Relaxed structures: Fm-3m YN(100) on I4/mmm Ca2ZnN2(001)

1 cell of YN(100) on 1 of Ca2ZnN2(001), with [01-1] along [010]; the film is strained by +3.1% and +3.1% in the plane and −1.2% along its normal. The learned potential PET-MAD placed the film on the substrate, for up to three pairs of terminations. DFT then relaxed up to 6 Å on each side of the interface, with the rest of the substrate held and the rest of the film rigid, and the same atoms of each slab alone.

The strained slab of Fm-3m YN(100) alone (10 N and 10 Y atoms), relaxed in r2SCAN+rVV10:
20
Lattice="3.5633 0 0 0 3.5633 0 0 0 35.84" pbc="T T F"
Y 0.023 0.001 7.132
N 1.78 1.789 7.167
N 0.014 0.003 9.45
Y 1.8 1.784 9.469
Y 0.016 0.003 11.882
N 1.798 1.785 11.882
N 0.016 0.003 14.297
Y 1.798 1.785 14.297
Y 0.016 0.003 16.712
N 1.798 1.785 16.712
N 0.016 0.003 19.126
Y 1.798 1.785 19.126
Y 0.016 0.003 21.541
N 1.798 1.785 21.541
N 0.016 0.003 23.955
Y 1.798 1.785 23.955
Y 0.021 0.005 26.377
N 1.79 1.783 26.393
Y 1.798 1.783 28.713
N 0.009 3.562 28.688
